Relaxed surfaces of Mn4Ir3Al (I-4m2)

Miller indices refer to the conventional cell with roughly a = 3.8 Å, c = 15.1 Å. A slab's termination, or an adsorbate's site, needn't be the most stable one. Unless it was free, the lattice is the bulk crystal's, which may come from another functional.

A (114) slab (10 Al, 30 Ir and 40 Mn atoms), relaxed in r2SCAN:
80
Lattice="5.3216 0 0 0 18.8984 0 0 0 23.2138" pbc="T T F"
Mn 1.309 7.212 7.139
Mn 3.971 7.213 7.058
Mn 1.31 16.662 7.058
Mn 3.969 16.661 7.139
Mn 0.012 0.138 7.199
Al 1.429 2.449 7.216
Mn 5.234 4.747 7.156
Mn 2.672 9.587 7.199
Al 4.09 11.898 7.216
Mn 2.573 14.196 7.156
Ir 2.684 0.039 7.309
Ir 4.059 2.4 7.342
Ir 2.582 4.835 7.316
Ir 0.023 9.489 7.309
Ir 1.398 11.85 7.342
Ir 5.242 14.285 7.316
Ir 2.655 7.976 9.307
Ir 5.315 17.426 9.307
Ir 1.287 0.982 9.448
Mn 2.684 3.332 9.445
Mn 1.308 5.684 9.38
Mn 3.971 5.723 9.364
Mn 5.31 8.036 9.394
Ir 3.948 10.431 9.448
Mn 0.023 12.782 9.445
Mn 3.969 15.133 9.38
Mn 1.31 15.172 9.364
Mn 2.649 17.485 9.394
Al 3.975 0.957 9.466
Ir 0.031 3.421 9.488
Al 1.315 10.406 9.466
Ir 2.691 12.87 9.488
Ir 0.002 6.5 11.542
Ir 2.663 15.949 11.542
Mn 0.007 1.857 11.64
Mn 1.358 4.214 11.62
Mn 4.019 4.195 11.594
Mn 2.668 6.552 11.573
Ir 1.38 8.929 11.607
Al 4.016 8.929 11.607
Mn 2.668 11.306 11.64
Mn 1.358 13.644 11.594
Mn 4.019 13.663 11.62
Mn 0.007 16.001 11.573
Al 1.355 18.378 11.607
Ir 4.041 18.378 11.607
Ir 2.663 1.909 11.672
Ir 0.002 11.358 11.672
Ir 2.691 4.988 13.726
Al 1.315 7.452 13.748
Ir 0.031 14.438 13.726
Al 3.975 16.901 13.748
Mn 2.649 0.373 13.819
Mn 1.31 2.686 13.85
Mn 3.969 2.725 13.834
Mn 0.023 5.077 13.769
Ir 3.948 7.427 13.766
Mn 5.31 9.822 13.819
Mn 3.971 12.135 13.85
Mn 1.308 12.174 13.834
Mn 2.684 14.526 13.769
Ir 1.287 16.876 13.766
Ir 5.315 0.433 13.907
Ir 2.655 9.882 13.907
Ir 5.242 3.574 15.897
Ir 1.398 6.009 15.871
Ir 0.023 8.37 15.905
Ir 2.582 13.023 15.897
Ir 4.059 15.458 15.871
Ir 2.684 17.819 15.905
Al 4.09 5.96 15.998
Mn 2.672 8.271 16.015
Al 1.429 15.409 15.998
Mn 0.012 17.72 16.015
Mn 3.969 1.197 16.075
Mn 2.573 3.662 16.058
Mn 1.309 10.647 16.075
Mn 5.234 13.111 16.058
Mn 1.31 1.196 16.156
Mn 3.971 10.645 16.156

A (001) slab (2 Al, 6 Ir and 8 Mn atoms, net moment 0.1 μB), relaxed in r2SCAN with the first 8 atoms held:
16
Lattice="3.7629 0 0 0 3.7629 0 0 0 27.9809" pbc="T T F"
Mn 0 1.881 11.045
Mn 1.881 0 11.083
Ir 1.881 1.881 12.928
Mn 0 0 13.013
Al 1.881 0 14.968
Ir 0 1.881 14.968
Mn 1.881 1.881 16.924
Ir 0 0 17.008
Al 0 1.881 7.139
Ir 1.881 0 7.211
Mn 0 0 9.094
Ir 1.881 1.881 9.208
Mn 1.881 0 18.867
Mn 0 1.881 18.891
Ir 0 0 20.653
Mn 1.881 1.881 20.926

A (116) slab (12 Al, 36 Ir and 48 Mn atoms, net moment 0.4 μB), relaxed in r2SCAN:
96
Lattice="5.3216 0 0 0 22.3326 0 0 0 25.4836" pbc="T T F"
Al 3.892 18.649 7.303
Ir 1.21 18.589 7.362
Mn 2.711 9.606 7.622
Mn 2.44 20.89 7.591
Ir 0.059 10.005 7.743
Ir 5.14 20.975 7.785
Mn 1.218 0.985 7.963
Mn 3.879 0.967 8.048
Mn 1.431 12.198 7.968
Mn 4.084 12.2 8.001
Mn 0.126 14.484 8.509
Mn 5.266 3.279 8.579
Ir 2.827 14.383 8.613
Ir 2.617 3.162 8.675
Al 1.583 16.717 8.931
Ir 4.23 16.747 8.943
Al 1.366 5.528 9.08
Ir 4.004 5.462 9.174
Mn 5.205 7.839 9.244
Ir 2.554 7.829 9.532
Mn 0.048 19.065 9.575
Ir 2.7 19.135 9.611
Mn 1.324 10.201 9.894
Mn 3.983 10.201 9.88
Mn 1.289 21.421 9.961
Mn 3.946 21.392 9.975
Ir 5.283 1.303 10.324
Ir 0.039 12.479 10.31
Mn 2.613 1.343 10.439
Mn 2.692 12.523 10.359
Al 4.035 14.834 10.882
Ir 1.337 14.882 10.851
Al 3.943 3.646 10.972
Ir 1.258 3.66 10.983
Mn 2.736 17.171 11.321
Mn 2.633 5.963 11.436
Ir 5.304 6.068 11.445
Ir 0.054 17.224 11.409
Mn 1.28 8.276 11.756
Mn 3.951 8.302 11.763
Mn 1.379 19.491 11.845
Mn 4.041 19.509 11.852
Ir 2.641 10.572 12.139
Mn 5.306 10.588 12.209
Ir 2.676 21.746 12.258
Mn 0.018 21.809 12.283
Al 1.343 12.944 12.678
Ir 4.021 12.931 12.718
Al 1.343 1.78 12.806
Ir 4.021 1.794 12.766
Mn 0.018 15.248 13.2
Ir 2.676 15.311 13.226
Mn 5.306 4.136 13.275
Ir 2.641 4.152 13.344
Mn 4.041 17.547 13.631
Mn 1.379 17.566 13.639
Mn 1.28 6.448 13.728
Mn 3.951 6.422 13.72
Ir 5.304 8.656 14.039
Mn 2.633 8.762 14.048
Ir 0.054 19.833 14.075
Mn 2.736 19.886 14.163
Ir 1.258 11.064 14.5
Al 3.943 11.078 14.512
Ir 1.337 22.175 14.633
Al 4.035 22.223 14.602
Mn 2.613 13.381 15.045
Mn 2.692 2.201 15.124
Ir 0.039 2.245 15.173
Ir 5.283 13.421 15.159
Mn 1.289 15.635 15.523
Mn 3.946 15.665 15.508
Mn 1.324 4.523 15.589
Mn 3.983 4.523 15.604
Ir 2.7 17.922 15.873
Mn 0.048 17.992 15.909
Ir 2.554 6.895 15.952
Mn 5.205 6.885 16.239
Ir 4.004 9.263 16.309
Al 1.366 9.196 16.404
Ir 4.23 20.31 16.541
Al 1.583 20.34 16.553
Ir 2.617 11.562 16.809
Ir 2.827 0.342 16.87
Mn 5.266 11.445 16.905
Mn 0.126 0.24 16.974
Mn 3.879 13.757 17.435
Mn 1.431 2.526 17.515
Mn 4.084 2.524 17.483
Mn 1.218 13.74 17.521
Ir 0.059 4.719 17.741
Ir 5.14 16.082 17.699
Mn 2.711 5.118 17.862
Mn 2.44 16.167 17.893
Ir 1.21 18.467 18.122
Al 3.892 18.408 18.18
